Relaxed structures from a DFT study of O at the Σ9 (111)/(-1-15)[1-10] asymmetric tilt grain boundary in fcc Cu

They can include metastable forms and reference structures, such as a clean host or a free molecule. Learned potentials proposed many of the starting structures, and made any amorphous part.

A periodic cell (Cu216O), relaxed in r2SCAN with the first 36 atoms held:
217
Lattice="7.5851 0 0 0 13.1378 0 0 6.1468 25.0538" pbc="T T T"
Cu 1.896 10.55 0.314
Cu 4.425 10.55 0.314
Cu 6.953 10.55 0.314
Cu 0.632 3.901 0.611
Cu 3.16 3.901 0.611
Cu 5.689 3.901 0.611
Cu 0.632 8.397 0.719
Cu 3.16 8.397 0.719
Cu 5.689 8.397 0.719
Cu 0.632 12.744 0.746
Cu 3.16 12.744 0.746
Cu 5.689 12.744 0.746
Cu 1.896 1.789 0.836
Cu 4.425 1.789 0.836
Cu 6.953 1.789 0.836
Cu 1.896 6.117 0.781
Cu 4.425 6.117 0.781
Cu 6.953 6.117 0.781
Cu 0.632 15.671 23.063
Cu 3.16 15.671 23.063
Cu 5.689 15.671 23.063
Cu 1.896 9.427 23.231
Cu 4.425 9.427 23.231
Cu 6.953 9.427 23.231
Cu 0.632 18.055 23.549
Cu 3.16 18.055 23.549
Cu 5.689 18.055 23.549
Cu 0.632 11.553 23.761
Cu 3.16 11.553 23.761
Cu 5.689 11.553 23.761
Cu 0.632 7.413 23.896
Cu 3.16 7.413 23.896
Cu 5.689 7.413 23.896
Cu 1.896 13.727 23.872
Cu 4.425 13.727 23.872
Cu 6.953 13.727 23.872
Cu 0.636 9.896 2.62
Cu 3.165 9.897 2.622
Cu 5.693 9.897 2.622
Cu 1.9 12.022 2.74
Cu 4.428 12.025 2.745
Cu 6.957 12.023 2.74
Cu 0.636 1.072 2.831
Cu 3.164 1.073 2.834
Cu 5.692 1.073 2.835
Cu 1.903 3.289 2.779
Cu 4.43 3.29 2.779
Cu 6.957 3.288 2.779
Cu 0.636 5.44 2.793
Cu 3.165 5.441 2.794
Cu 5.692 5.441 2.793
Cu 1.9 7.665 2.754
Cu 4.429 7.665 2.755
Cu 6.957 7.666 2.755
Cu 1.906 9.146 4.74
Cu 4.434 9.148 4.741
Cu 6.962 9.147 4.74
Cu 0.641 2.552 4.844
Cu 3.172 2.553 4.85
Cu 0.641 6.935 4.802
Cu 3.169 6.938 4.802
Cu 5.698 6.938 4.801
Cu 0.641 11.307 4.781
Cu 3.168 11.311 4.787
Cu 5.698 11.31 4.786
Cu 1.905 13.489 4.841
Cu 6.961 13.489 4.842
Cu 5.696 2.554 4.851
Cu 1.906 4.737 4.852
Cu 4.433 4.738 4.855
Cu 6.96 4.736 4.851
Cu 4.432 13.493 4.851
Cu 0.642 8.406 6.82
Cu 3.17 8.41 6.821
Cu 5.699 8.41 6.822
Cu 1.905 10.578 6.845
Cu 4.434 10.584 6.849
Cu 6.963 10.577 6.845
Cu 1.909 1.819 6.898
Cu 4.434 1.823 6.92
Cu 6.96 1.818 6.898
Cu 0.642 4 6.907
Cu 3.173 4.002 6.916
Cu 5.696 4.003 6.917
Cu 1.907 6.212 6.865
Cu 4.434 6.219 6.862
Cu 6.961 6.212 6.866
Cu 0.642 12.766 6.865
Cu 3.168 12.773 6.876
Cu 5.7 12.773 6.876
Cu 0.647 5.484 8.902
Cu 3.184 5.488 8.906
Cu 5.696 5.487 8.906
Cu 1.913 7.695 8.893
Cu 4.44 7.7 8.893
Cu 6.968 7.696 8.893
Cu 0.647 9.837 8.924
Cu 3.176 9.843 8.922
Cu 5.703 9.843 8.923
Cu 1.912 12.038 8.886
Cu 6.969 12.037 8.886
Cu 4.44 12.054 8.896
Cu 0.648 14.226 8.938
Cu 1.928 3.262 8.983
Cu 4.44 3.257 9.021
Cu 6.952 3.263 8.983
Cu 3.174 14.245 8.974
Cu 5.706 14.245 8.973
Cu 1.921 4.752 10.918
Cu 6.964 4.752 10.92
Cu 0.65 7.002 10.917
Cu 3.182 7.001 10.917
Cu 5.705 7.002 10.917
Cu 0.652 11.312 10.904
Cu 3.183 11.309 10.904
Cu 5.704 11.308 10.903
Cu 4.443 4.721 10.957
Cu 1.928 13.472 10.965
Cu 4.443 13.492 10.987
Cu 6.959 13.471 10.964
Cu 0.65 15.669 10.976
Cu 1.917 9.204 11.095
Cu 4.444 9.201 11.097
Cu 6.972 9.206 11.098
Cu 3.204 15.685 11.261
Cu 5.679 15.684 11.26
Cu 0.645 5.546 12.865
Cu 3.167 5.524 12.859
Cu 5.708 5.523 12.86
Cu 1.916 11.862 12.901
Cu 4.442 11.861 12.901
Cu 6.968 11.858 12.901
O 0.643 15.754 12.914
Cu 1.912 7.706 13.002
Cu 4.439 7.699 13.001
Cu 6.964 7.707 13.004
Cu 4.442 14.388 13.223
Cu 1.998 14.336 13.263
Cu 6.887 14.331 13.264
Cu 0.649 9.834 13.529
Cu 3.178 9.829 13.529
Cu 5.703 9.831 13.532
Cu 4.436 3.62 13.787
Cu 1.96 3.705 13.97
Cu 6.913 3.701 13.967
Cu 5.701 12.749 14.754
Cu 0.649 12.75 14.754
Cu 3.181 12.751 14.753
Cu 1.91 6.088 14.866
Cu 4.434 6.078 14.852
Cu 6.96 6.088 14.866
Cu 1.915 8.488 15.31
Cu 4.442 8.478 15.308
Cu 6.969 8.489 15.312
Cu 3.189 15.129 15.341
Cu 5.688 15.128 15.34
Cu 0.646 15.107 15.412
Cu 1.908 10.876 15.749
Cu 4.438 10.874 15.74
Cu 6.966 10.878 15.75
Cu 3.18 4.347 16.037
Cu 5.688 4.345 16.036
Cu 0.642 4.356 16.067
Cu 0.644 6.872 16.829
Cu 3.176 6.866 16.827
Cu 5.697 6.865 16.828
Cu 1.915 13.416 16.759
Cu 4.437 13.418 16.761
Cu 6.96 13.416 16.759
Cu 0.643 9.265 17.346
Cu 3.173 9.263 17.344
Cu 5.699 9.263 17.344
Cu 1.914 15.827 17.421
Cu 4.435 15.82 17.423
Cu 6.955 15.828 17.421
Cu 0.639 11.631 17.9
Cu 3.168 11.628 17.899
Cu 5.695 11.627 17.899
Cu 1.906 5.133 18.073
Cu 4.432 5.123 18.065
Cu 6.957 5.131 18.071
Cu 3.169 14.148 18.802
Cu 5.699 14.149 18.802
Cu 0.641 14.151 18.802
Cu 1.908 7.612 18.876
Cu 4.434 7.611 18.879
Cu 6.961 7.612 18.876
Cu 1.901 9.977 19.42
Cu 4.429 9.977 19.419
Cu 6.957 9.977 19.421
Cu 0.639 16.584 19.446
Cu 3.166 16.583 19.448
Cu 5.697 16.584 19.448
Cu 1.9 12.371 19.944
Cu 4.429 12.37 19.945
Cu 6.958 12.37 19.944
Cu 3.166 5.85 20.087
Cu 0.636 5.852 20.087
Cu 5.691 5.85 20.087
Cu 1.903 14.945 20.857
Cu 4.431 14.945 20.857
Cu 6.96 14.945 20.857
Cu 0.636 8.374 21.015
Cu 3.164 8.374 21.016
Cu 5.693 8.375 21.016
Cu 0.63 10.757 21.454
Cu 3.158 10.757 21.455
Cu 5.688 10.758 21.455
Cu 1.898 17.282 21.519
Cu 4.427 17.281 21.518
Cu 6.956 17.282 21.52
Cu 0.637 13.155 21.898
Cu 3.166 13.155 21.897
Cu 5.695 13.155 21.897
Cu 1.897 6.534 22.06
Cu 4.425 6.535 22.061
Cu 6.953 6.534 22.06

A periodic cell (Cu216O), relaxed in r2SCAN with the first 36 atoms held:
217
Lattice="7.5851 0 0 0 13.1378 0 0 6.1468 25.0538" pbc="T T T"
Cu 1.896 10.55 0.314
Cu 4.425 10.55 0.314
Cu 6.953 10.55 0.314
Cu 0.632 3.901 0.611
Cu 3.16 3.901 0.611
Cu 5.689 3.901 0.611
Cu 0.632 8.397 0.719
Cu 3.16 8.397 0.719
Cu 5.689 8.397 0.719
Cu 0.632 12.744 0.746
Cu 3.16 12.744 0.746
Cu 5.689 12.744 0.746
Cu 1.896 1.789 0.836
Cu 4.425 1.789 0.836
Cu 6.953 1.789 0.836
Cu 1.896 6.117 0.781
Cu 4.425 6.117 0.781
Cu 6.953 6.117 0.781
Cu 0.632 15.671 23.063
Cu 3.16 15.671 23.063
Cu 5.689 15.671 23.063
Cu 1.896 9.427 23.231
Cu 4.425 9.427 23.231
Cu 6.953 9.427 23.231
Cu 0.632 18.055 23.549
Cu 3.16 18.055 23.549
Cu 5.689 18.055 23.549
Cu 0.632 11.553 23.761
Cu 3.16 11.553 23.761
Cu 5.689 11.553 23.761
Cu 0.632 7.413 23.896
Cu 3.16 7.413 23.896
Cu 5.689 7.413 23.896
Cu 1.896 13.727 23.872
Cu 4.425 13.727 23.872
Cu 6.953 13.727 23.872
Cu 0.636 9.913 2.62
Cu 3.163 9.914 2.62
Cu 5.692 9.914 2.619
Cu 1.898 12.039 2.75
Cu 0.634 1.086 2.837
Cu 3.163 1.085 2.837
Cu 5.69 1.086 2.839
Cu 1.9 3.303 2.775
Cu 4.431 3.302 2.78
Cu 6.954 3.301 2.78
Cu 0.634 5.457 2.79
Cu 3.164 5.458 2.791
Cu 5.691 5.458 2.791
Cu 1.899 7.683 2.754
Cu 4.427 7.684 2.752
Cu 6.956 7.684 2.752
Cu 4.427 12.041 2.751
Cu 6.955 12.04 2.751
Cu 1.905 9.178 4.743
Cu 4.433 9.177 4.743
Cu 6.962 9.177 4.744
Cu 0.638 2.578 4.846
Cu 3.17 2.577 4.845
Cu 1.904 4.766 4.842
Cu 4.435 4.767 4.843
Cu 6.957 4.767 4.844
Cu 0.639 6.969 4.796
Cu 3.169 6.968 4.795
Cu 5.696 6.973 4.792
Cu 0.639 11.336 4.798
Cu 3.168 11.337 4.798
Cu 5.696 11.336 4.798
Cu 5.696 2.575 4.86
Cu 1.903 13.514 4.854
Cu 4.431 13.517 4.859
Cu 6.96 13.518 4.859
Cu 1.905 6.263 6.849
Cu 4.438 6.268 6.847
Cu 6.957 6.267 6.848
Cu 0.643 8.45 6.827
Cu 3.17 8.45 6.827
Cu 5.698 8.457 6.824
Cu 1.905 1.852 6.895
Cu 4.433 1.855 6.927
Cu 6.96 1.858 6.927
Cu 3.184 4.05 6.888
Cu 5.698 4.045 6.906
Cu 0.628 4.05 6.888
Cu 1.905 10.617 6.864
Cu 4.433 10.62 6.866
Cu 6.962 10.621 6.866
Cu 0.642 12.804 6.89
Cu 3.169 12.805 6.891
Cu 5.698 12.805 6.89
Cu 1.905 3.383 8.873
Cu 0.63 5.546 8.878
Cu 3.187 5.547 8.877
Cu 5.7 5.538 8.886
Cu 1.91 7.741 8.899
Cu 4.442 7.748 8.897
Cu 6.962 7.748 8.897
Cu 0.645 9.88 8.945
Cu 3.173 9.88 8.945
Cu 5.701 9.894 8.944
Cu 1.909 12.078 8.919
Cu 4.437 12.097 8.922
Cu 6.968 12.097 8.921
Cu 4.458 3.3 9.005
Cu 6.943 3.299 9.01
Cu 0.621 14.259 8.958
Cu 3.19 14.259 8.962
Cu 5.699 14.293 9.015
O 1.924 15.273 10.405
Cu 1.911 4.834 10.872
Cu 4.452 4.788 10.894
Cu 6.957 4.788 10.895
Cu 0.64 7.029 10.919
Cu 3.183 7.027 10.917
Cu 5.704 7.033 10.92
Cu 0.642 11.339 10.928
Cu 3.183 11.342 10.927
Cu 5.706 11.354 10.924
Cu 4.452 13.555 11.032
Cu 6.949 13.554 11.031
Cu 1.915 9.225 11.132
Cu 4.444 9.232 11.134
Cu 6.969 9.233 11.135
Cu 1.904 13.441 11.092
Cu 5.706 15.768 11.45
Cu 0.599 15.93 11.815
Cu 3.231 15.936 11.827
Cu 0.644 5.432 12.844
Cu 3.172 5.431 12.844
Cu 5.7 5.464 12.854
Cu 1.913 11.817 12.946
Cu 4.442 11.842 12.93
Cu 6.972 11.84 12.931
Cu 1.908 7.642 12.997
Cu 6.966 7.649 13.001
Cu 4.433 7.65 13
Cu 4.464 14.333 13.313
Cu 6.963 14.331 13.311
Cu 1.919 14.32 13.366
Cu 0.645 9.781 13.529
Cu 3.178 9.782 13.529
Cu 5.705 9.792 13.521
Cu 1.91 3.597 13.921
Cu 4.447 3.587 13.873
Cu 6.958 3.584 13.867
Cu 1.905 6.038 14.844
Cu 4.43 6.038 14.845
Cu 6.965 6.038 14.845
Cu 0.644 12.71 14.799
Cu 3.185 12.71 14.799
Cu 5.707 12.712 14.797
Cu 1.913 8.441 15.304
Cu 4.444 8.444 15.305
Cu 6.967 8.443 15.305
Cu 0.64 15.101 15.37
Cu 3.186 15.1 15.37
Cu 5.707 15.096 15.371
Cu 1.909 10.83 15.742
Cu 4.439 10.83 15.752
Cu 6.964 10.829 15.752
Cu 0.638 4.32 16.041
Cu 3.171 4.321 16.042
Cu 5.698 4.31 16.019
Cu 0.643 6.833 16.815
Cu 3.172 6.833 16.815
Cu 5.7 6.831 16.814
Cu 1.911 13.404 16.783
Cu 4.439 13.402 16.786
Cu 6.967 13.402 16.786
Cu 0.643 9.231 17.34
Cu 3.171 9.231 17.339
Cu 5.7 9.23 17.342
Cu 1.907 15.808 17.428
Cu 4.435 15.807 17.432
Cu 6.963 15.807 17.432
Cu 0.641 11.6 17.895
Cu 3.167 11.6 17.895
Cu 5.696 11.6 17.896
Cu 1.903 5.108 18.068
Cu 4.436 5.104 18.062
Cu 6.956 5.105 18.063
Cu 0.642 14.138 18.817
Cu 3.17 14.138 18.817
Cu 5.699 14.138 18.817
Cu 1.905 7.589 18.867
Cu 4.433 7.589 18.865
Cu 6.962 7.59 18.865
Cu 1.901 9.956 19.416
Cu 4.429 9.956 19.417
Cu 6.958 9.956 19.417
Cu 0.64 16.572 19.454
Cu 3.167 16.572 19.454
Cu 5.696 16.572 19.453
Cu 1.901 12.351 19.941
Cu 4.429 12.351 19.94
Cu 6.958 12.351 19.94
Cu 0.633 5.838 20.084
Cu 3.166 5.838 20.084
Cu 5.693 5.84 20.085
Cu 1.904 14.938 20.866
Cu 4.432 14.938 20.866
Cu 6.96 14.939 20.866
Cu 0.636 8.362 21.01
Cu 3.165 8.362 21.01
Cu 5.694 8.361 21.009
Cu 0.631 10.745 21.453
Cu 3.159 10.745 21.453
Cu 5.688 10.745 21.452
Cu 1.898 17.278 21.522
Cu 4.426 17.277 21.521
Cu 6.954 17.277 21.521
Cu 0.637 13.144 21.895
Cu 3.166 13.144 21.894
Cu 5.694 13.143 21.894
Cu 1.898 6.529 22.058
Cu 4.425 6.529 22.06
Cu 6.954 6.529 22.06

A periodic cell (Cu216O), relaxed in r2SCAN with the first 36 atoms held:
217
Lattice="7.5851 0 0 0 13.1378 0 0 6.1468 25.0538" pbc="T T T"
Cu 1.896 10.55 0.314
Cu 4.425 10.55 0.314
Cu 6.953 10.55 0.314
Cu 0.632 3.901 0.611
Cu 3.16 3.901 0.611
Cu 5.689 3.901 0.611
Cu 0.632 8.397 0.719
Cu 3.16 8.397 0.719
Cu 5.689 8.397 0.719
Cu 0.632 12.744 0.746
Cu 3.16 12.744 0.746
Cu 5.689 12.744 0.746
Cu 1.896 1.789 0.836
Cu 4.425 1.789 0.836
Cu 6.953 1.789 0.836
Cu 1.896 6.117 0.781
Cu 4.425 6.117 0.781
Cu 6.953 6.117 0.781
Cu 0.632 15.671 23.063
Cu 3.16 15.671 23.063
Cu 5.689 15.671 23.063
Cu 1.896 9.427 23.231
Cu 4.425 9.427 23.231
Cu 6.953 9.427 23.231
Cu 0.632 18.055 23.549
Cu 3.16 18.055 23.549
Cu 5.689 18.055 23.549
Cu 0.632 11.553 23.761
Cu 3.16 11.553 23.761
Cu 5.689 11.553 23.761
Cu 0.632 7.413 23.896
Cu 3.16 7.413 23.896
Cu 5.689 7.413 23.896
Cu 1.896 13.727 23.872
Cu 4.425 13.727 23.872
Cu 6.953 13.727 23.872
Cu 0.636 9.891 2.615
Cu 3.164 9.894 2.612
Cu 5.692 9.894 2.612
Cu 1.9 12.024 2.726
Cu 4.427 12.026 2.727
Cu 6.955 12.023 2.726
Cu 0.635 1.079 2.826
Cu 3.164 1.079 2.825
Cu 5.691 1.079 2.826
Cu 1.902 3.288 2.785
Cu 4.43 3.291 2.788
Cu 6.957 3.288 2.785
Cu 0.636 5.433 2.802
Cu 3.164 5.434 2.805
Cu 5.692 5.435 2.806
Cu 1.901 7.654 2.756
Cu 4.428 7.655 2.757
Cu 6.955 7.655 2.756
Cu 1.906 9.136 4.727
Cu 4.432 9.138 4.728
Cu 6.959 9.137 4.728
Cu 0.64 6.919 4.808
Cu 3.169 6.921 4.814
Cu 5.696 6.921 4.815
Cu 0.639 11.309 4.751
Cu 3.169 11.31 4.756
Cu 5.694 11.309 4.755
Cu 1.903 13.499 4.821
Cu 4.431 13.5 4.824
Cu 6.96 13.498 4.821
Cu 0.64 2.554 4.859
Cu 3.169 2.555 4.86
Cu 5.697 2.555 4.861
Cu 1.904 4.723 4.879
Cu 4.432 4.728 4.889
Cu 6.961 4.722 4.879
Cu 0.641 8.392 6.801
Cu 3.172 8.395 6.81
Cu 5.695 8.394 6.811
Cu 1.906 10.582 6.793
Cu 4.433 10.581 6.806
Cu 6.959 10.583 6.795
Cu 0.641 12.78 6.823
Cu 3.17 12.784 6.824
Cu 5.698 12.784 6.824
Cu 1.906 1.826 6.91
Cu 4.434 1.829 6.914
Cu 6.961 1.826 6.911
Cu 1.906 6.189 6.888
Cu 4.433 6.198 6.905
Cu 6.961 6.189 6.888
Cu 0.641 3.982 6.967
Cu 3.168 3.988 6.976
Cu 5.698 3.987 6.975
Cu 0.645 9.856 8.835
Cu 1.914 12.073 8.814
Cu 4.439 12.078 8.818
Cu 6.963 12.073 8.814
Cu 0.646 5.446 8.948
Cu 1.911 7.676 8.879
Cu 4.437 7.694 8.908
Cu 6.966 7.676 8.881
Cu 3.179 9.853 8.858
Cu 5.693 9.854 8.86
Cu 0.646 14.252 8.938
Cu 3.175 14.253 8.942
Cu 5.701 14.254 8.941
Cu 3.176 5.465 8.97
Cu 5.701 5.464 8.969
Cu 1.91 3.235 9.102
Cu 4.438 3.24 9.102
Cu 6.966 3.235 9.103
Cu 0.648 11.381 10.779
Cu 3.177 11.371 10.798
Cu 5.706 11.37 10.8
Cu 0.65 6.928 10.898
Cu 3.191 7.005 10.945
Cu 5.692 7.004 10.943
Cu 1.97 9.217 10.902
Cu 6.91 9.216 10.901
Cu 1.91 13.548 10.933
Cu 4.44 13.547 10.937
Cu 6.969 13.55 10.934
Cu 1.917 4.726 11.029
Cu 4.44 4.724 11.03
Cu 6.965 4.726 11.03
Cu 4.44 9.252 11.08
Cu 0.648 15.722 11.41
Cu 3.174 15.713 11.41
Cu 5.705 15.716 11.414
O 0.644 9.065 12.398
Cu 4.439 11.847 12.79
Cu 1.921 11.901 12.784
Cu 6.957 11.902 12.785
Cu 0.645 5.583 12.928
Cu 3.176 5.588 12.931
Cu 5.696 5.587 12.93
Cu 1.993 7.763 13.043
Cu 6.883 7.759 13.043
Cu 4.437 7.823 13.053
Cu 1.915 14.35 13.215
Cu 4.444 14.328 13.214
Cu 6.974 14.352 13.215
Cu 1.909 3.603 13.695
Cu 4.438 3.599 13.68
Cu 6.966 3.605 13.694
Cu 3.2 9.989 13.81
Cu 5.682 9.988 13.808
Cu 0.646 10.156 14.011
Cu 0.649 12.679 14.704
Cu 3.177 12.674 14.698
Cu 5.704 12.673 14.699
Cu 1.909 6.136 14.904
Cu 4.434 6.137 14.906
Cu 6.959 6.134 14.904
Cu 3.177 15.099 15.248
Cu 5.704 15.099 15.248
Cu 0.647 15.098 15.254
Cu 1.927 8.512 15.424
Cu 4.441 8.512 15.408
Cu 6.954 8.512 15.423
Cu 0.64 4.314 15.908
Cu 3.171 4.309 15.913
Cu 5.694 4.31 15.912
Cu 4.438 10.914 15.919
Cu 1.928 10.928 15.951
Cu 6.948 10.928 15.952
Cu 1.911 13.417 16.708
Cu 4.438 13.408 16.7
Cu 6.965 13.416 16.708
Cu 0.642 6.876 16.875
Cu 3.174 6.873 16.885
Cu 5.696 6.873 16.884
Cu 1.905 15.817 17.339
Cu 4.434 15.808 17.339
Cu 6.963 15.817 17.338
Cu 0.643 9.275 17.43
Cu 3.178 9.273 17.445
Cu 5.693 9.273 17.445
Cu 1.902 5.088 17.999
Cu 4.431 5.083 18.002
Cu 6.959 5.089 17.999
Cu 0.641 11.68 17.988
Cu 3.172 11.674 17.987
Cu 5.694 11.674 17.986
Cu 0.641 14.16 18.756
Cu 3.172 14.154 18.754
Cu 5.698 14.155 18.755
Cu 1.903 7.612 18.928
Cu 4.433 7.611 18.933
Cu 6.962 7.613 18.927
Cu 0.637 16.569 19.401
Cu 3.166 16.565 19.401
Cu 5.694 16.566 19.401
Cu 1.901 9.996 19.47
Cu 4.431 9.995 19.483
Cu 6.96 9.997 19.47
Cu 1.901 12.414 19.985
Cu 4.431 12.413 19.986
Cu 6.959 12.414 19.985
Cu 0.634 5.816 20.052
Cu 3.162 5.814 20.053
Cu 5.692 5.814 20.053
Cu 1.902 14.944 20.824
Cu 4.431 14.944 20.824
Cu 6.958 14.945 20.826
Cu 0.637 8.384 21.055
Cu 3.163 8.384 21.058
Cu 5.696 8.384 21.057
Cu 0.633 10.78 21.473
Cu 3.158 10.782 21.475
Cu 5.692 10.782 21.475
Cu 1.896 17.268 21.502
Cu 4.425 17.267 21.504
Cu 6.954 17.268 21.502
Cu 0.637 13.181 21.916
Cu 3.166 13.184 21.916
Cu 5.694 13.184 21.917
Cu 1.896 6.517 22.043
Cu 4.425 6.518 22.043
Cu 6.954 6.517 22.043

A periodic cell (Cu216O), relaxed in r2SCAN with the first 36 atoms held:
217
Lattice="7.5851 0 0 0 13.1378 0 0 6.1468 25.0538" pbc="T T T"
Cu 1.896 10.55 0.314
Cu 4.425 10.55 0.314
Cu 6.953 10.55 0.314
Cu 0.632 3.901 0.611
Cu 3.16 3.901 0.611
Cu 5.689 3.901 0.611
Cu 0.632 8.397 0.719
Cu 3.16 8.397 0.719
Cu 5.689 8.397 0.719
Cu 0.632 12.744 0.746
Cu 3.16 12.744 0.746
Cu 5.689 12.744 0.746
Cu 1.896 1.789 0.836
Cu 4.425 1.789 0.836
Cu 6.953 1.789 0.836
Cu 1.896 6.117 0.781
Cu 4.425 6.117 0.781
Cu 6.953 6.117 0.781
Cu 0.632 15.671 23.063
Cu 3.16 15.671 23.063
Cu 5.689 15.671 23.063
Cu 1.896 9.427 23.231
Cu 4.425 9.427 23.231
Cu 6.953 9.427 23.231
Cu 0.632 18.055 23.549
Cu 3.16 18.055 23.549
Cu 5.689 18.055 23.549
Cu 0.632 11.553 23.761
Cu 3.16 11.553 23.761
Cu 5.689 11.553 23.761
Cu 0.632 7.413 23.896
Cu 3.16 7.413 23.896
Cu 5.689 7.413 23.896
Cu 1.896 13.727 23.872
Cu 4.425 13.727 23.872
Cu 6.953 13.727 23.872
Cu 0.636 9.889 2.622
Cu 3.165 9.89 2.623
Cu 5.692 9.891 2.623
Cu 1.9 12.017 2.737
Cu 4.428 12.021 2.74
Cu 6.956 12.018 2.737
Cu 0.636 1.067 2.832
Cu 3.163 1.069 2.834
Cu 5.692 1.07 2.835
Cu 1.902 3.283 2.784
Cu 4.429 3.283 2.786
Cu 6.957 3.282 2.785
Cu 0.636 5.431 2.799
Cu 3.165 5.433 2.798
Cu 5.693 5.433 2.798
Cu 1.901 7.655 2.758
Cu 4.428 7.659 2.756
Cu 6.955 7.655 2.757
Cu 1.905 9.133 4.739
Cu 4.433 9.135 4.743
Cu 6.961 9.133 4.739
Cu 0.639 6.921 4.807
Cu 3.171 6.922 4.811
Cu 5.693 6.921 4.811
Cu 0.64 11.298 4.778
Cu 3.168 11.302 4.781
Cu 5.697 11.301 4.78
Cu 1.904 13.481 4.841
Cu 4.432 13.486 4.848
Cu 6.961 13.482 4.841
Cu 0.641 2.542 4.853
Cu 3.17 2.543 4.858
Cu 5.695 2.545 4.86
Cu 1.906 4.723 4.867
Cu 4.433 4.725 4.865
Cu 6.96 4.722 4.866
Cu 0.642 8.387 6.819
Cu 3.172 8.391 6.822
Cu 5.698 8.391 6.822
Cu 1.906 10.563 6.835
Cu 4.434 10.569 6.841
Cu 6.962 10.562 6.835
Cu 1.907 1.807 6.91
Cu 4.434 1.813 6.926
Cu 6.963 1.808 6.909
Cu 0.642 3.983 6.934
Cu 3.176 3.986 6.939
Cu 5.694 3.987 6.941
Cu 1.908 6.194 6.877
Cu 4.435 6.19 6.894
Cu 6.96 6.193 6.878
Cu 0.643 12.755 6.861
Cu 3.17 12.762 6.868
Cu 5.7 12.761 6.868
Cu 0.648 5.467 8.926
Cu 3.176 5.461 8.947
Cu 5.703 5.461 8.948
Cu 1.916 7.678 8.893
Cu 4.439 7.678 8.9
Cu 6.964 7.678 8.892
Cu 0.647 9.818 8.911
Cu 3.178 9.825 8.911
Cu 5.701 9.825 8.912
Cu 1.914 12.017 8.873
Cu 4.44 12.035 8.881
Cu 6.967 12.017 8.873
Cu 0.648 14.203 8.946
Cu 1.921 3.238 9.02
Cu 6.96 3.238 9.021
Cu 3.174 14.228 8.969
Cu 5.706 14.227 8.968
Cu 4.439 3.237 9.059
Cu 0.649 7.031 10.91
Cu 3.177 7 10.937
Cu 5.707 7 10.936
Cu 0.65 11.291 10.886
Cu 3.184 11.291 10.889
Cu 5.7 11.292 10.89
Cu 1.954 4.746 10.954
Cu 4.441 4.698 11.016
Cu 6.928 4.748 10.953
Cu 1.933 13.437 10.961
Cu 6.952 13.438 10.961
Cu 4.443 13.466 10.966
Cu 1.919 9.204 11.084
Cu 4.443 9.189 11.079
Cu 6.968 9.205 11.084
Cu 0.652 15.498 11.073
Cu 3.2 15.644 11.287
Cu 5.681 15.642 11.278
O 0.628 3.816 12.355
Cu 3.184 5.587 12.91
Cu 5.687 5.587 12.909
Cu 0.642 5.707 12.911
Cu 1.912 11.867 12.877
Cu 4.44 11.87 12.88
Cu 6.969 11.868 12.876
Cu 1.915 7.77 13.027
Cu 4.435 7.757 13.022
Cu 6.955 7.771 13.029
Cu 1.933 14.372 13.206
Cu 4.445 14.388 13.199
Cu 6.955 14.372 13.206
Cu 0.647 9.882 13.589
Cu 3.175 9.873 13.575
Cu 5.704 9.876 13.581
Cu 4.433 3.628 13.721
Cu 1.962 3.656 13.898
Cu 6.903 3.658 13.906
Cu 0.647 12.767 14.718
Cu 3.179 12.759 14.724
Cu 5.702 12.761 14.724
Cu 1.915 6.132 14.904
Cu 4.434 6.119 14.894
Cu 6.951 6.133 14.906
Cu 1.915 8.526 15.345
Cu 4.442 8.516 15.337
Cu 6.969 8.527 15.347
Cu 0.644 15.132 15.296
Cu 3.178 15.136 15.283
Cu 5.696 15.136 15.285
Cu 1.907 10.917 15.771
Cu 4.437 10.909 15.769
Cu 6.965 10.918 15.772
Cu 3.173 4.343 15.989
Cu 5.69 4.343 15.992
Cu 0.641 4.36 16.016
Cu 1.909 13.433 16.727
Cu 4.436 13.442 16.724
Cu 6.964 13.432 16.727
Cu 0.643 6.897 16.858
Cu 3.176 6.897 16.857
Cu 5.695 6.897 16.859
Cu 0.644 9.293 17.369
Cu 3.173 9.292 17.369
Cu 5.699 9.292 17.369
Cu 1.906 15.831 17.38
Cu 4.433 15.831 17.384
Cu 6.96 15.831 17.38
Cu 0.639 11.66 17.91
Cu 3.168 11.661 17.908
Cu 5.693 11.661 17.908
Cu 1.905 5.13 18.043
Cu 4.431 5.123 18.036
Cu 6.955 5.129 18.043
Cu 0.64 14.163 18.772
Cu 3.167 14.161 18.773
Cu 5.698 14.161 18.773
Cu 1.907 7.629 18.898
Cu 4.434 7.632 18.902
Cu 6.961 7.63 18.898
Cu 1.902 10 19.432
Cu 4.43 9.999 19.436
Cu 6.957 10.001 19.432
Cu 0.638 16.588 19.423
Cu 3.165 16.585 19.425
Cu 5.695 16.586 19.425
Cu 1.899 12.395 19.95
Cu 4.428 12.396 19.948
Cu 6.958 12.396 19.95
Cu 0.635 5.848 20.071
Cu 3.165 5.847 20.071
Cu 5.691 5.848 20.072
Cu 1.901 14.95 20.838
Cu 4.43 14.95 20.836
Cu 6.959 14.95 20.837
Cu 0.637 8.386 21.027
Cu 3.164 8.387 21.032
Cu 5.695 8.388 21.033
Cu 0.63 10.772 21.459
Cu 3.158 10.773 21.46
Cu 5.687 10.774 21.46
Cu 1.897 17.28 21.51
Cu 4.425 17.281 21.51
Cu 6.955 17.28 21.51
Cu 0.637 13.17 21.902
Cu 3.166 13.17 21.901
Cu 5.694 13.171 21.9
Cu 1.897 6.533 22.052
Cu 4.425 6.534 22.053
Cu 6.954 6.533 22.052
